Relaxed crystal structures

Ni7PdSi8 (P-1), relaxed in PBEsol:
{"group": "P-1", "cell": {"a": 7.609, "b": 7.626, "c": 8.485, "alpha": 114.43, "beta": 114.31, "gamma": 94.55}, "sites": [["Ni", "2i", 0.0273, 0.3392, 0.3771], ["Ni", "2i", 0.1615, 0.9685, 0.6211], ["Ni", "2i", 0.2259, 0.9143, 0.1266], ["Ni", "2i", 0.2756, 0.5904, 0.8701], ["Ni", "2i", 0.3407, 0.5255, 0.3751], ["Ni", "2i", 0.4137, 0.2214, 0.1277], ["Ni", "2i", 0.4704, 0.1564, 0.6198], ["Pd", "2i", 0.092, 0.2764, 0.8745], ["Si", "2i", 0.0627, 0.6362, 0.3818], ["Si", "2i", 0.1105, 0.1911, 0.1309], ["Si", "2i", 0.1428, 0.0657, 0.3821], ["Si", "2i", 0.2111, 0.6198, 0.134], ["Si", "2i", 0.3048, 0.8911, 0.8745], ["Si", "2i", 0.3614, 0.4463, 0.6257], ["Si", "2i", 0.4029, 0.3034, 0.8749], ["Si", "2i", 0.4437, 0.8585, 0.6238]]}
